Relaxed structures: Na2CdBr4

One point defect at a time was put into Na2CdBr4: Cd-on-Na antisite; Br vacancy (4-fold site); Cd interstitial. The perfect cell has 28 atoms. Its lattice was held, and the atoms relaxed.

A neutral Cd-on-Na antisite in Na2CdBr4 (Cmmm), 28-atom cell, relaxed in r2SCAN:
{"group": "C2/m", "cell": {"a": 14.548, "b": 16.411, "c": 8.452, "beta": 125.52}, "sites": [["Br", "4i", 0.2451, 0, 0.7181], ["Br", "4i", 0.2497, 0, 0.2679], ["Br", "8j", 0.0128, 0.1249, 0.2598], ["Br", "8j", 0.0153, 0.3727, 0.274], ["Br", "8j", 0.2488, 0.2524, 0.27], ["Cd", "2b", 0, 0.5, 0], ["Cd", "8j", 0.2484, 0.1256, 0.4929], ["Na", "2a", 0, 0, 0], ["Na", "2c", 0, 0, 0.5], ["Na", "2d", 0, 0.5, 0.5], ["Na", "4g", 0, 0.2521, 0], ["Na", "4h", 0, 0.2454, 0.5]]}

A neutral Cd-on-Na antisite in Na2CdBr4 (Cmmm), 28-atom cell, relaxed in PBEsol:
{"group": "C2/m", "cell": {"a": 14.531, "b": 16.269, "c": 8.471, "beta": 125.66}, "sites": [["Br", "4i", 0.2479, 0, 0.7192], ["Br", "4i", 0.2497, 0, 0.2714], ["Br", "8j", 0.014, 0.1251, 0.2616], ["Br", "8j", 0.0162, 0.3743, 0.272], ["Br", "8j", 0.2492, 0.2521, 0.2734], ["Cd", "2b", 0, 0.5, 0], ["Cd", "8j", 0.2484, 0.1256, 0.4935], ["Na", "2a", 0, 0, 0], ["Na", "2c", 0, 0, 0.5], ["Na", "2d", 0, 0.5, 0.5], ["Na", "4g", 0, 0.252, 0], ["Na", "4h", 0, 0.2466, 0.5]]}

A neutral Br vacancy (4-fold site) in Na2CdBr4 (Cmmm), 28-atom cell, relaxed in r2SCAN:
{"group": "Imm2", "cell": {"a": 11.841, "b": 16.411, "c": 8.452}, "sites": [["Br", "2a", 0, 0, 0.7569], ["Br", "2b", 0, 0.5, 0.2715], ["Br", "2b", 0, 0.5, 0.7234], ["Br", "4d", 0, 0.2474, 0.2715], ["Br", "4d", 0, 0.2496, 0.726], ["Br", "8e", 0.2371, 0.375, 0.4995], ["Br", "8e", 0.2372, 0.1224, 0.4959], ["Cd", "4d", 0, 0.1177, 0.508], ["Cd", "4d", 0, 0.3729, 0.4961], ["Na", "4c", 0.2424, 0.5, 0.7487], ["Na", "4c", 0.2494, 0.5, 0.2498], ["Na", "8e", 0.2495, 0.2506, 0.2479]]}

A neutral Br vacancy (4-fold site) in Na2CdBr4 (Cmmm), 28-atom cell, relaxed in PBEsol:
{"group": "Imm2", "cell": {"a": 11.806, "b": 16.269, "c": 8.471}, "sites": [["Br", "2a", 0, 0, 0.7447], ["Br", "2b", 0, 0.5, 0.2721], ["Br", "2b", 0, 0.5, 0.7218], ["Br", "4d", 0, 0.2487, 0.2754], ["Br", "4d", 0, 0.2541, 0.7302], ["Br", "8e", 0.2357, 0.1227, 0.4947], ["Br", "8e", 0.2367, 0.3752, 0.4986], ["Cd", "4d", 0, 0.1257, 0.516], ["Cd", "4d", 0, 0.3748, 0.496], ["Na", "4c", 0.2434, 0.5, 0.7477], ["Na", "4c", 0.2494, 0.5, 0.248], ["Na", "8e", 0.2489, 0.2506, 0.2468]]}

A neutral Cd interstitial in Na2CdBr4 (Cmmm), 28-atom cell, relaxed in r2SCAN:
{"group": "Immm", "cell": {"a": 8.452, "b": 11.841, "c": 16.411}, "sites": [["Br", "4g", 0, 0.2669, 0], ["Br", "4h", 0, 0.2712, 0.5], ["Br", "8l", 0, 0.2591, 0.2527], ["Br", "8m", 0.2206, 0.5, 0.1309], ["Br", "8m", 0.2348, 0.5, 0.375], ["Cd", "2b", 0, 0.5, 0.5], ["Cd", "2c", 0, 0, 0.5], ["Cd", "2d", 0, 0.5, 0], ["Cd", "4j", 0, 0.5, 0.2566], ["Na", "16o", 0.2466, 0.2486, 0.127]]}

A neutral Cd interstitial in Na2CdBr4 (Cmmm), 28-atom cell, relaxed in PBEsol:
{"group": "Immm", "cell": {"a": 8.471, "b": 11.806, "c": 16.269}, "sites": [["Br", "4g", 0, 0.2677, 0], ["Br", "4h", 0, 0.2702, 0.5], ["Br", "8l", 0, 0.261, 0.2521], ["Br", "8m", 0.2204, 0.5, 0.1292], ["Br", "8m", 0.2309, 0.5, 0.3749], ["Cd", "2b", 0, 0.5, 0.5], ["Cd", "2c", 0, 0, 0.5], ["Cd", "2d", 0, 0.5, 0], ["Cd", "4j", 0, 0.5, 0.2552], ["Na", "16o", 0.2472, 0.2486, 0.1267]]}
